Crystal record: Zr3Fe2Au (P4/mmm)

The starting structure is a guess, made by putting other elements into a known structure and scaling its cell.

Structure relaxed by PBEsol in our DFT code. Also run on that structure: MS-PBEl (VASP). Relaxed separately: the hybrid HSE06 (our DFT code) and the machine-learned potential PET-OMat-S.

Computing times, on virtual CPUs of a shared AMD EPYC server
Method | k-points | One run
PBEsol (our DFT code) | 12×12×4 | 33 s on 1 CPU
MS-PBEl (VASP) | 12×12×4 | not given
r2SCAN (VASP) | 12×12×4 | not given
HSE06 (our DFT code) | 10×10×3 | 54 s on 4 CPUs
PET-OMat-S | n/a | under 1 s on 1 CPU
PBEsol+DMFT (w2dynamics) | 14×14×4 | not given
One run is the wall time to compute the 6-atom cell from scratch, at fixed geometry with those k-points, plus any analysis of its bands, orbitals and charges, which differs between methods. DMFT's k-points and times are for primitive cells, which can have fewer atoms, and one run covers its bands and all the iterations of its loop.

The properties listed below are for a state with no moment on Fe. HSE06 tends to make a metal's bands too wide and its moments too large, so a GGA is often nearer to measurement. MS-PBEl is a meta-GGA “made simple”, meant for molecules on metals. The density of states is a broadened average over interpolated bands, and can be 20% or more from the value at the Fermi level itself.

Tetragonal, P4/mmm (No. 123), with a = 3.093 Å, c = 10.408 Å
Fe 2h (1/2, 1/2, 0.1514)
Zr 1a (0, 0, 0), 2g (0, 0, 0.3052)
Au 1d (1/2, 1/2, 1/2)

Property | PBEsol | HSE06 | PET-OMat-S | MS-PBEl
Formation energy (eV/atom) | −0.327 | 0.019 | −0.316 | n/a
Volume per atom (Å³) | 16.60 | 17.12 | 17.37 | n/a
Bulk modulus (GPa) | 159 | n/a | 132 | n/a
Density of states at E_F (states/eV per atom) | 0.83 | 0.42 | n/a | 0.65
Shear modulus (GPa) | 48 | n/a | 37 | n/a
Debye temperature from elasticity (K) | 292 | n/a | 260 | n/a
Highest phonon at Γ (cm⁻¹) | 232 | n/a | 222 | n/a

It has no band gap in PBEsol, and the states at the Fermi level are mainly Zr d and Fe d. It has none in HSE06 either. Dynamical mean-field theory (PBEsol+DMFT in w2dynamics; U = 6.6 eV and J = 0.82 eV on Fe d) describes the paramagnet at 600 K. Such results depend on U and J. The paramagnet is a Fermi liquid. It has a mass enhancement of 1.3 and no large unscreened d moment.

At 0 K, PBEsol finds no imaginary vibration at the zone centre.